Co3Ni2Ag3 (Cmmm)

This crystal was derived from Ni5Ag3 (Cmmm; itself a constructed crystal) by replacing 60% of the Ni by Co in an ordered pattern.

How was it computed?
The geometry is from PBEsol (VASP, 450 eV cutoff) under symmetry constraints. Single-point runs followed with the hybrid HSE06 (our DFT code).

Computing times, on virtual CPUs of a shared AMD EPYC server
Method | k-points | One run
PBEsol (VASP) | 7×7×10 | not given
r2SCAN (our DFT code) | 7×7×10 | 2.4 min on 1 CPU
HSE06 (our DFT code) | 6×6×8 | 2.2 min on 12 CPUs
PBEsol+DMFT (w2dynamics) | 10×8×8 | not given
One run is the wall time to compute the 8-atom cell from scratch, at fixed geometry with those k-points, plus any analysis of its bands, orbitals and charges, which differs between methods. DMFT's k-points and times are for primitive cells, which can have fewer atoms, and one run covers its bands and all the iterations of its loop.

The anisotropy is the energy with the spins across an axis, as a mean over such directions, less that with them along it. Here that axis is the orthorhombic axis of 7.42 Å. It is the spin-orbit part alone, with no dipolar or shape energy, for a perfectly ordered crystal at 0 K, from the magnetic force theorem on a finer k-mesh than the one listed (in the first method, 12×12×17). In tests on 17 metals, PBEsol gave the measured sign for 16, but came within a factor of two for only 10. HSE06 tends to make a metal's bands too wide and its moments too large, so a GGA is often nearer to measurement. Bulk Co3Ni2Ag3 was computed with parallel spins. At its relaxed geometry under PBEsol, one antiparallel start ends about 50 meV per magnetic atom higher, and no other order was tried. A review of the runs doubts the spin moment per atom and formation energy from HSE06 (our DFT code), as the run may have ended in a false, metastable or unconverged electronic or spin state.

Where are the atoms?
data_Co3Ni2Ag3
_symmetry_space_group_name_H-M 'Cmmm'
_symmetry_Int_Tables_number 65
_cell_length_a 7.345
_cell_length_b 7.423
_cell_length_c 3.746
_cell_angle_alpha 90
_cell_angle_beta 90
_cell_angle_gamma 90
loop_
_atom_site_label
_atom_site_fract_x
_atom_site_fract_y
_atom_site_fract_z
Co1 0 0 0
Co2 0.25 0.25 0
Ni1 0.2409 0 0.5
Ag1 0 0.5 0
Ag2 0 0.2435 0.5

What is known of its stability?
At 0 K, PBEsol in our DFT code finds no imaginary vibration at the zone centre, though the machine-learned potential PET-OMat-S finds it unstable, with imaginary vibration in a supercell of 64 atoms (down to 41i cm⁻¹). In PBEsol it is unstable against its elements.

What does the calculation predict?
Method | Formation energy (eV/atom) | Spin moment per atom (μB) | Volume per atom (Å³) | Magnetocrystalline anisotropy (positive for an easy axis), in meV/atom
PBEsol | 0.376 | 0.77 | 12.76 | 0.020
HSE06 | n/a | 0.90 | n/a | n/a

It has no band gap in PBEsol, and the states at the Fermi level are mainly Co d and Ni d. It has none in HSE06 either. The force field EAM disagrees on the volume per atom, giving 13.67 Å³. The hybrid HISS in our DFT code has no result, as its electronic state failed the program's own checks. Dynamical mean-field theory (PBEsol+DMFT in w2dynamics; U = 7.3 eV and J = 0.88 eV on Co d; U = 8.5 eV and J = 0.93 eV on Ni d) describes the paramagnet at 600 K. Such results depend on U and J. The paramagnet is a metal whose quasiparticles are damped, so its mass enhancement is rough. It has a mass enhancement of 6.4 and unscreened d moments of up to 1.6 μB.